Relaxed crystal structures

Ga7Ti32N24S (P-6m2), no spin, relaxed in r2SCAN:
{"group": "P-6m2", "cell": {"a": 5.991, "c": 22.875}, "sites": [["Ga", "1a", 0, 0, 0], ["Ga", "3j", 0.5, 0.5, 0], ["Ga", "3k", 0.1744, 0.8256, 0.5], ["Ti", "2g", 0, 0, 0.1972], ["Ti", "2h", "1/3", "2/3", 0.0947], ["Ti", "2h", "1/3", "2/3", 0.4071], ["Ti", "2i", "2/3", "1/3", 0.3065], ["Ti", "6n", 0.1669, 0.8331, 0.3068], ["Ti", "6n", 0.4999, 0.5001, 0.197], ["Ti", "6n", 0.8314, 0.1686, 0.4096], ["Ti", "6n", 0.8334, 0.1666, 0.0948], ["N", "2g", 0, 0, 0.3601], ["N", "2h", "1/3", "2/3", 0.2518], ["N", "2i", "2/3", "1/3", 0.1444], ["N", "6n", 0.1666, 0.8334, 0.1443], ["N", "6n", 0.5007, 0.4993, 0.3586], ["N", "6n", 0.8333, 0.1667, 0.2519], ["S", "1f", "2/3", "1/3", 0.5]]}

Ti4N3S (P63/mmc), no spin, relaxed in r2SCAN:
{"group": "P6_3/mmc", "cell": {"a": 3.076, "c": 20.908}, "sites": [["S", "2c", "1/3", "2/3", 0.25], ["Ti", "4e", 0, 0, 0.1679], ["Ti", "4f", "1/3", "2/3", 0.0594], ["N", "2a", 0, 0, 0], ["N", "4f", "1/3", "2/3", 0.6143]]}

GaTi4N3 (P63/mmc), relaxed in PBEsol:
{"group": "P6_3/mmc", "cell": {"a": 2.968, "c": 22.962}, "sites": [["Ga", "2c", "1/3", "2/3", 0.25], ["Ti", "4e", 0, 0, 0.1557], ["Ti", "4f", "1/3", "2/3", 0.0544], ["N", "2a", 0, 0, 0], ["N", "4f", "1/3", "2/3", 0.6068]]}

GaTi4N3H2 (P63/mmc), no spin, relaxed in r2SCAN:
{"group": "P6_3/mmc", "cell": {"a": 2.991, "c": 23.781}, "sites": [["Ga", "2c", "1/3", "2/3", 0.25], ["Ti", "4e", 0, 0, 0.1559], ["Ti", "4f", "1/3", "2/3", 0.0514], ["N", "2a", 0, 0, 0], ["N", "4f", "1/3", "2/3", 0.6022], ["H", "4f", "1/3", "2/3", 0.6974]]}
